Relaxed structures from a DFT study of SiF3 adsorbed on hydroxylated α-Al2O3(0001), with 15.3 bridging OH per nm²

They can include metastable forms and reference structures, such as a clean host or a free molecule. Learned potentials proposed many of the starting structures, and made any amorphous part.

The free adsorbate (3 F and 1 Si atoms, net moment 1 μB), relaxed in r2SCAN+rVV10:
4
pbc="F F F"
Si -0.057 -0.304 0.291
F 1.477 0.01 0.091
F -0.648 -0.742 -1.104
F -0.772 1.036 0.722

A slab (49 Al, 3 F, 21 H, 84 O and 1 Si atoms, net moment 1 μB), relaxed in r2SCAN+rVV10 with the first 35 atoms held:
158
Lattice="12.5758 0 0 -6.2879 10.891 0 0 0 24" pbc="T T F"
Al 0.001 0 5
Al 8.085 1.556 5
Al 3.594 3.112 5
Al -0.897 4.668 5
Al 7.187 6.224 5
Al 2.696 7.78 5
Al -1.796 9.335 5
O 11.002 0.59 5.137
O 1.299 1.069 5.137
O 3.871 1.453 5.137
O 6.511 2.146 5.137
O 9.383 2.625 5.137
O -0.621 3.009 5.137
O 2.019 3.702 5.137
O 4.892 4.181 5.137
O 7.464 4.565 5.137
O -2.472 5.258 5.137
O 0.401 5.737 5.137
O 2.972 6.121 5.137
O 5.612 6.814 5.137
O -4.091 7.293 5.137
O -1.519 7.677 5.137
O 1.121 8.369 5.137
O 3.994 8.848 5.137
O 6.565 9.233 5.137
O -3.37 9.925 5.137
O -0.498 10.404 5.137
O 2.074 10.789 5.137
Al 5.391 1.038 6.002
Al 0.899 2.594 6.002
Al 8.984 4.149 6.002
Al 4.492 5.705 6.002
Al 0.001 7.261 6.002
Al -4.49 8.817 6.002
Al 3.594 10.373 6.002
Al 2.694 0.519 6.282
Al 10.783 2.075 6.278
Al 6.287 3.636 6.28
Al 1.798 5.186 6.28
Al -2.695 6.742 6.28
Al 5.391 8.298 6.282
Al 0.899 9.853 6.277
O 4.275 0.066 7.291
O 6.783 0.558 7.283
O 9.592 0.93 7.276
O -0.213 1.619 7.275
O 2.304 2.111 7.28
O 5.103 2.486 7.29
O 7.865 3.179 7.277
O 10.384 3.672 7.27
O 0.618 4.043 7.274
O 3.38 4.736 7.282
O 5.89 5.226 7.278
O 8.7 5.602 7.274
O -1.111 6.289 7.279
O 1.399 6.783 7.276
O 4.207 7.156 7.279
O 6.972 7.846 7.279
O -3.09 8.342 7.286
O -0.284 8.718 7.282
O 2.474 9.403 7.288
O 4.99 9.893 7.275
O -4.769 10.266 7.284
Al 8.082 1.56 8.129
Al -0.892 4.661 8.149
Al -1.796 9.334 8.15
Al -6.286 10.888 8.149
Al 3.588 3.118 8.156
Al 7.186 6.228 8.155
Al 2.7 7.772 8.154
Al 5.378 1.049 8.614
Al 0.905 2.59 8.613
Al 8.989 4.163 8.602
Al 4.49 5.708 8.622
Al -0.003 7.243 8.604
Al -4.494 8.818 8.626
Al 3.592 10.371 8.61
O 9.221 2.522 9.434
O 7.468 4.798 9.448
O 8.341 0.142 9.474
O 11.181 0.478 9.453
O 1.111 0.954 9.457
O 3.874 1.654 9.508
O 6.697 2.043 9.48
O -0.616 3.225 9.453
O 2.217 3.59 9.452
O 4.716 4.064 9.471
O -2.279 5.142 9.452
O 0.221 5.623 9.464
O 2.964 6.348 9.473
O 5.796 6.705 9.465
O 8.306 7.186 9.464
O -1.512 7.897 9.462
O 1.295 8.25 9.459
O 3.799 8.742 9.462
O 6.559 9.454 9.464
O -3.178 9.823 9.508
O -0.692 10.319 9.496
Al 0.903 9.834 10.318
Al 2.661 0.515 10.419
Al 10.805 2.066 10.395
Al 6.312 3.665 10.384
Al 1.804 5.179 10.399
Al -2.688 6.717 10.399
Al 5.386 8.293 10.414
Al 12.537 0.005 10.715
Al 8.146 1.652 10.675
Al 3.595 3.121 10.729
Al -0.915 4.654 10.719
Al 7.172 6.257 10.733
Al 2.679 7.82 10.735
Al -1.802 9.304 10.72
O 9.597 1.093 11.562
O -0.423 1.532 11.605
O 2.453 2.002 11.567
H 0.304 2.174 11.637
O 5.161 2.618 11.613
O 7.687 3.13 11.584
O 10.519 3.538 11.574
O 0.634 4.216 11.562
O 3.177 4.648 11.611
O 6.026 5.119 11.583
O 8.709 5.755 11.56
O -1.319 6.166 11.62
O 1.501 6.721 11.62
O 4.196 7.338 11.578
O 6.753 7.766 11.622
O -2.921 8.182 11.592
O -0.247 9.08 11.621
O 2.237 9.392 11.567
O 5.105 9.787 11.579
H 3.005 9.988 11.627
O -4.803 10.453 11.604
O 6.86 0.642 11.651
H 6.038 1.249 11.679
H 8.407 3.78 11.664
H 3.916 5.276 11.674
H -0.489 6.66 11.663
H 7.485 8.396 11.702
O -2.225 10.787 11.755
H 0.154 8.338 12.081
H 9.764 1.309 12.484
H 2.434 1.954 12.525
H 5.259 2.982 12.503
H -1.799 3.333 12.479
H 0.777 4.399 12.495
H 6.305 4.923 12.485
H 8.872 5.931 12.49
H 1.82 6.463 12.496
H 4.375 7.492 12.51
H -2.635 7.932 12.475
H 5.353 9.572 12.484
H -4.804 10.783 12.508
H 7.047 0.331 12.55
Si -2.152 10.765 13.341
F 5.407 0.627 13.902
F 2.883 0.616 13.974
F -2.132 9.331 13.991
